Relaxed surfaces of CuSc2Te4 (Fd-3m)

Miller indices refer to the conventional cell with roughly a = 11.7 Å. A slab's termination, or an adsorbate's site, needn't be the most stable one. Unless it was free, the lattice is the bulk crystal's, which may come from another functional.

A (100) slab (4 Cu, 8 Sc and 16 Te atoms), relaxed in r2SCAN with the first 8 atoms held:
28
Lattice="8.2927 0 0 0 8.2927 0 0 0 26.6276" pbc="T T F"
Cu 2.073 4.146 11.865
Sc 0 0 13.331
Sc 4.146 0 13.331
Te 2.073 2.049 13.348
Te 6.22 2.049 13.314
Te 2.073 6.244 13.348
Te 6.22 6.244 13.314
Cu 6.22 4.146 14.797
Te 2.073 5.856 6.957
Te 6.22 2.345 7.283
Te 6.22 6.513 7.458
Sc 4.382 4.47 7.752
Sc 8.057 4.47 7.752
Cu 2.073 7.217 9.123
Sc 6.22 2.013 10.205
Te 0.056 0 10.405
Te 4.09 0 10.405
Sc 6.22 6.349 10.386
Te 4.231 4.14 10.489
Te 8.208 4.14 10.489
Cu 6.22 0.019 15.134
Sc 2.073 2.085 16.123
Sc 2.073 6.19 16.12
Te 4.19 4.131 16.421
Te 8.249 4.131 16.421
Te 0.109 8.281 16.43
Te 4.038 8.281 16.43
Te 2.073 4.146 18.373

A (100) slab (4 Cu, 8 Sc and 16 Te atoms), relaxed in r2SCAN with the first 14 atoms held:
28
Lattice="8.2927 0 0 0 8.2927 0 0 0 25.1787" pbc="T T F"
Cu 2.073 0 10.382
Sc 6.22 2.073 11.848
Te 4.17 4.146 11.831
Te 8.269 4.146 11.831
Sc 6.22 6.22 11.848
Te 4.17 0 11.865
Te 8.269 0 11.865
Cu 2.073 4.146 13.314
Sc 0 0 14.78
Sc 4.146 0 14.78
Te 2.073 2.049 14.797
Te 6.22 2.049 14.763
Te 2.073 6.244 14.797
Te 6.22 6.244 14.763
Te 2.073 2.096 8.804
Te 6.22 2.208 8.811
Te 6.22 6.085 8.811
Te 2.073 6.197 8.804
Sc 0.118 4.146 9.055
Sc 4.028 4.146 9.055
Cu 6.22 0 10.042
Cu 6.22 4.146 16.381
Sc 2.073 2.068 17.589
Sc 2.073 6.225 17.589
Te 0.06 0 17.701
Te 4.086 0 17.701
Te 0.082 4.146 17.789
Te 4.065 4.146 17.789

A (310) slab (12 Cu, 24 Sc and 48 Te atoms), relaxed in r2SCAN:
84
Lattice="11.7276 0 0 0 18.543 0 0 0 26.0258" pbc="T T F"
Te 8.754 7.123 7.34
Te 5.565 10.74 7.83
Te 10.892 16.523 8.109
Te 11.695 0.64 8.195
Te 5.615 0.775 8.261
Te 0.112 10.162 8.286
Sc 2.86 0.882 8.732
Sc 6.897 8.516 8.734
Sc 2.894 10.45 8.738
Te 8.766 13.153 9.011
Te 2.934 3.601 9.126
Te 8.701 3.551 9.082
Te 2.62 13.124 9.306
Sc 5.876 3.428 9.371
Sc 11.489 12.704 9.547
Cu 7.106 11.287 9.905
Sc 8.839 6.211 10.028
Te 5.797 6.284 9.996
Cu 10.274 1.766 10.056
Te 11.695 6.507 10.115
Te 5.874 15.72 10.213
Sc 8.745 15.652 10.347
Te 11.615 15.471 10.585
Cu 1.448 4.61 10.89
Te 8.632 9.264 10.94
Cu 4.252 13.946 11.03
Sc 11.623 9.209 11.061
Sc 5.877 18.433 11.092
Te 8.764 18.468 11.09
Te 2.818 9.25 11.238
Te 2.955 18.44 11.289
Cu 4.435 7.333 11.884
Te 11.704 2.754 12.029
Sc 2.945 2.654 12.145
Te 5.826 2.655 12.054
Te 5.719 12.034 12.08
Te 11.592 11.928 12.228
Cu 1.415 16.659 12.194
Sc 2.735 11.959 12.252
Te 2.909 5.521 12.884
Te 8.719 5.619 12.92
Sc 11.676 5.58 12.945
Te 2.855 14.779 13.106
Sc 5.812 14.817 13.08
Te 8.773 14.876 13.141
Cu 7.279 3.739 13.832
Sc 8.599 8.438 13.774
Te 5.729 8.469 13.798
Te 11.583 8.364 13.946
Sc 8.809 17.744 13.88
Te 5.841 17.643 13.997
Te 11.69 17.742 13.972
Cu 10.299 13.065 14.142
Te 8.819 1.957 14.736
Te 8.682 11.147 14.787
Te 2.901 1.929 14.935
Sc 0.013 1.965 14.934
Cu 10.116 6.451 14.996
Sc 5.759 11.189 14.965
Te 2.768 11.133 15.086
Cu 7.312 15.788 15.135
Te 5.751 4.927 15.441
Sc 2.882 4.745 15.679
Te 0.01 4.677 15.812
Te 5.831 13.89 15.91
Cu 4.41 0.088 15.97
Te 11.661 14.114 16.03
Sc 2.975 14.186 15.998
Cu 1.242 9.11 16.121
Sc 5.625 7.693 16.478
Te 8.484 7.273 16.72
Sc 0.013 16.97 16.655
Te 2.837 16.847 16.943
Te 8.798 16.797 16.9
Te 2.903 7.245 17.014
Sc 8.724 0.972 17.294
Sc 8.758 9.948 17.287
Sc 1.033 11.881 17.292
Te 5.976 10.235 17.74
Te 11.479 1.079 17.765
Te 5.831 1.214 17.83
Te 5.028 3.875 17.917
Te 11.429 9.657 18.196
Te 2.89 13.275 18.686

A (311) slab (6 Cu, 12 Sc and 24 Te atoms), relaxed in r2SCAN with the first 18 atoms held:
42
Lattice="8.2927 0 0 -4.1463 13.7519 0 0 0 25.4978" pbc="T T F"
Te 0.024 1.257 10.976
Te 4.122 1.257 10.976
Te 2.073 8.141 11.017
Te -2.073 8.155 10.986
Cu 6.22 5.626 11.433
Sc 2.073 3.125 11.875
Sc 0 10.001 11.875
Sc 4.146 10.001 11.875
Cu 6.22 0.625 12.317
Te -2.073 11.862 12.734
Te 0.024 4.993 12.775
Te 4.122 4.993 12.775
Te 2.073 11.848 12.764
Sc 2.073 6.876 13.643
Te 2.073 1.904 14.522
Te 0.024 8.758 14.512
Te 4.122 8.758 14.512
Te 6.22 1.89 14.553
Te 6.22 0.982 6.981
Te 2.073 0.823 7.461
Cu 2.073 12.719 8.421
Sc -0.109 2.47 8.458
Sc 4.256 2.47 8.458
Sc -2.073 9.675 8.729
Te 2.073 4.322 9.064
Te 6.22 4.483 9.077
Te 0.049 11.294 9.142
Te 4.097 11.294 9.142
Sc -2.073 13.213 10.029
Cu 2.073 5.672 11.171
Cu -2.073 13.043 15.074
Cu -2.073 7.741 15.287
Sc 2.073 10.737 15.352
Sc -0.002 3.72 15.53
Sc 4.149 3.72 15.53
Te 2.073 5.567 16.268
Te 6.22 5.554 16.356
Te -0.004 12.31 16.474
Te 4.15 12.31 16.474
Sc 6.22 0.399 16.923
Te -0.681 2.556 18.253
Te 4.828 2.556 18.253

A (211) slab (10 Cu, 20 Sc and 40 Te atoms), relaxed in r2SCAN with the first 20 atoms held:
70
Lattice="8.2927 0 0 0 20.3129 0 0 0 26.8695" pbc="T T F"
Sc 0 10.156 12.238
Sc 4.146 10.156 12.238
Te 4.17 15.244 12.224
Te 8.269 15.244 12.224
Te 0.024 5.068 12.252
Te 4.122 5.068 12.252
Te 2.073 1.722 13.435
Sc 2.073 6.771 13.435
Te 2.073 11.82 13.435
Te 6.22 11.839 13.407
Cu 2.073 14.388 13.435
Sc 6.22 16.927 13.435
Cu 2.073 19.466 13.435
Te 6.22 1.703 13.462
Sc 0 3.385 14.632
Sc 4.146 3.385 14.632
Te 0.024 8.474 14.618
Te 4.122 8.474 14.618
Te 4.17 18.61 14.646
Te 8.269 18.61 14.646
Te 3.433 18.331 7.249
Te 0.656 18.387 7.279
Te 6.284 6.556 8.384
Te 2.283 4.892 8.495
Te 6.223 15.16 8.632
Te 2.08 14.977 8.932
Sc 2.124 20.205 8.966
Sc 6.294 9.34 9.181
Sc 8.02 4.543 9.326
Te 4.293 1.62 9.519
Cu 2.112 12.562 9.515
Te 4.373 11.447 9.624
Te 0.012 1.748 9.695
Te 8.115 11.499 9.655
Sc 0.01 16.818 9.764
Sc 4.147 16.817 9.764
Cu 2.09 5.902 10.785
Sc 2.368 3.091 10.902
Cu 6.18 5.94 10.917
Cu 6.23 0.816 11.033
Te 2.054 8.453 11.032
Sc 6.214 13.482 10.953
Te 6.231 18.543 10.963
Te 2.084 18.425 11.121
Te 6.217 8.342 11.705
Te 6.217 5.2 15.164
Te 2.084 15.43 15.749
Te 2.054 5.089 15.838
Cu 6.23 12.726 15.837
Sc 6.214 0.06 15.917
Te 6.231 15.311 15.907
Cu 6.18 7.602 15.952
Sc 2.368 10.451 15.967
Cu 2.09 7.64 16.084
Sc 0.01 17.037 17.106
Sc 4.147 17.037 17.105
Te 8.115 2.043 17.215
Te 4.373 2.095 17.246
Te 0.012 11.794 17.174
Cu 2.112 0.98 17.355
Te 4.293 11.922 17.351
Sc 8.02 8.999 17.543
Sc 6.294 4.202 17.688
Sc 2.124 13.65 17.903
Te 2.08 18.878 17.938
Te 6.223 18.695 18.238
Te 2.283 8.65 18.375
Te 6.284 6.986 18.485
Te 0.656 15.468 19.59
Te 3.433 15.523 19.62
